Relaxed structures: P42/mnm RuO2(100) on Pnma CaTiO3(001)

3 cells of RuO2(100) on 1 of CaTiO3(001), with [01-1] along [100]; the film is strained by +0.5% and −1.0% in the plane and +0.1% along its normal. The learned potential PET-MAD placed the film on the substrate, for up to three pairs of terminations. DFT then relaxed up to 6 Å on each side of the interface, with the rest of the substrate held and the rest of the film rigid, and the same atoms of each slab alone.

The interface (14 Ca, 78 O, 18 Ru and 14 Ti atoms), relaxed in r2SCAN+rVV10:
124
Lattice="5.4441 0 0 0 7.62 0 0 0 46.08" pbc="T T F"
O 1.772 0.066 7.14
O 1.772 3.748 7.14
O 5.259 5.718 7.614
Ca 2.885 5.718 7.839
Ca 2.925 1.909 8.05
O 5.277 1.907 8.078
Ti 0.283 3.86 8.067
Ti 0.284 7.574 8.066
O 3.809 4.017 9.148
O 3.809 7.417 9.148
O 1.05 4.062 9.695
O 1.051 7.368 9.693
O 2.573 1.905 10.325
Ti 2.793 0.005 10.701
Ti 2.794 3.811 10.702
Ca 5.234 5.717 10.718
Ca 0.244 1.906 10.776
O 2.837 5.715 11.116
O 4.298 0.312 11.85
O 4.297 3.498 11.85
O 1.579 0.304 12.287
O 1.579 3.506 12.287
O 0.099 5.715 13.001
Ti 0 0 13.409
Ca 2.947 1.905 13.365
Ti 0 3.81 13.409
Ca 2.497 5.715 13.453
O 5.345 1.905 13.817
O 3.865 4.114 14.531
O 3.865 7.316 14.531
O 1.143 4.114 14.968
O 1.143 7.316 14.968
O 2.623 1.905 15.682
Ca 5.219 5.715 16.046
Ti 2.722 0 16.09
Ca 0.225 1.905 16.134
Ti 2.722 3.81 16.09
O 2.821 5.715 16.498
O 4.302 0.304 17.212
O 4.302 3.506 17.212
O 1.579 0.304 17.649
O 1.579 3.506 17.649
O 0.099 5.715 18.363
Ca 2.947 1.905 18.727
Ti 0 0 18.771
Ti 0 3.81 18.771
Ca 2.497 5.715 18.815
O 5.345 1.905 19.18
O 3.914 4.106 19.949
O 3.882 7.333 19.902
O 1.176 4.149 20.319
O 1.172 7.284 20.276
O 2.609 1.933 21.058
Ti 2.677 3.796 21.435
Ca 5.246 5.754 21.421
Ca 0.148 1.889 21.487
Ti 2.668 7.579 21.485
O 2.883 5.719 21.866
O 4.222 0.391 22.606
O 4.258 3.419 22.791
O 1.399 0.3 22.871
O 1.544 3.591 22.973
O 0.158 5.795 23.703
Ca 2.718 1.813 23.903
Ti 5.441 3.689 24.241
Ca 2.561 5.472 24.171
Ti 5.28 7.513 24.187
O 0.444 1.948 24.87
O 3.344 7.407 24.885
O 4.196 4.419 25.383
O 1.323 4.339 25.758
O 5.411 7.089 26.041
O 3.241 1.98 26.052
Ru 3.583 0.196 26.784
Ru 1.633 2.652 26.794
Ru 5.293 5.216 26.825
O 1.907 0.846 27.573
O 0 3.405 27.611
O 3.656 5.999 27.587
O 4.588 0.898 28.215
O 2.719 3.436 28.163
O 0.942 5.968 28.175
Ru 0.781 0.135 29.008
Ru 4.363 2.684 29.016
Ru 2.556 5.215 29.002
O 0.551 1.923 29.875
O 4.174 4.452 29.882
O 2.38 6.977 29.889
O 3.266 1.891 30.386
O 1.456 4.445 30.382
O 5.094 6.985 30.384
Ru 3.493 0.141 31.259
Ru 1.671 2.681 31.259
Ru 5.304 5.224 31.256
O 1.901 0.932 32.155
O 0.086 3.472 32.155
O 3.716 6.012 32.155
O 4.625 0.938 32.579
O 2.81 3.478 32.579
O 0.996 6.018 32.579
Ru 0.756 0.129 33.488
Ru 4.385 2.669 33.488
Ru 2.571 5.209 33.488
O 0.532 1.884 34.366
O 4.162 4.424 34.366
O 2.347 6.964 34.366
O 3.254 1.886 34.853
O 1.44 4.426 34.853
O 5.069 6.966 34.853
Ru 3.467 0.124 35.736
Ru 1.652 2.664 35.736
Ru 5.282 5.204 35.736
O 1.864 0.9 36.611
O 0.049 3.44 36.611
O 3.678 5.98 36.611
O 4.564 0.882 37.134
O 2.749 3.422 37.134
O 0.935 5.963 37.134
Ru 0.812 0.168 37.988
Ru 4.442 2.708 37.988
Ru 2.627 5.248 37.988
O 0.363 1.766 38.912
O 3.992 4.306 38.912
O 2.178 6.846 38.912

The strained slab of P42/mnm RuO2(100) alone (36 O and 18 Ru atoms), relaxed in r2SCAN+rVV10:
54
Lattice="5.4441 0 0 0 7.62 0 0 0 26.88" pbc="T T F"
O 3.072 1.769 6.892
O 1.257 4.309 6.892
O 4.886 6.849 6.892
Ru 3.53 0.18 7.834
Ru 1.715 2.72 7.834
Ru 5.345 5.26 7.834
O 1.831 0.892 8.679
O 0.016 3.432 8.679
O 3.646 5.972 8.679
O 4.581 0.908 9.214
O 2.766 3.448 9.214
O 0.951 5.988 9.214
Ru 0.743 0.133 10.078
Ru 4.373 2.673 10.078
Ru 2.558 5.213 10.078
O 0.539 1.901 10.956
O 4.169 4.441 10.957
O 2.354 6.981 10.957
O 3.264 1.9 11.448
O 1.449 4.44 11.448
O 5.079 6.98 11.448
Ru 3.485 0.144 12.329
Ru 1.67 2.684 12.329
Ru 5.3 5.224 12.329
O 1.894 0.932 13.225
O 0.08 3.472 13.225
O 3.709 6.012 13.225
O 4.618 0.938 13.649
O 2.803 3.478 13.649
O 0.989 6.018 13.649
Ru 0.749 0.129 14.558
Ru 4.378 2.669 14.558
Ru 2.564 5.209 14.558
O 0.525 1.884 15.437
O 4.155 4.424 15.437
O 2.34 6.964 15.437
O 3.247 1.886 15.923
O 1.433 4.426 15.923
O 5.062 6.966 15.923
Ru 3.46 0.123 16.807
Ru 1.646 2.663 16.807
Ru 5.275 5.203 16.807
O 1.857 0.9 17.682
O 0.042 3.44 17.682
O 3.672 5.98 17.682
O 4.557 0.882 18.204
O 2.743 3.422 18.204
O 0.928 5.962 18.204
Ru 0.805 0.168 19.058
Ru 4.435 2.708 19.058
Ru 2.62 5.248 19.058
O 0.356 1.766 19.982
O 3.986 4.306 19.982
O 2.171 6.846 19.982
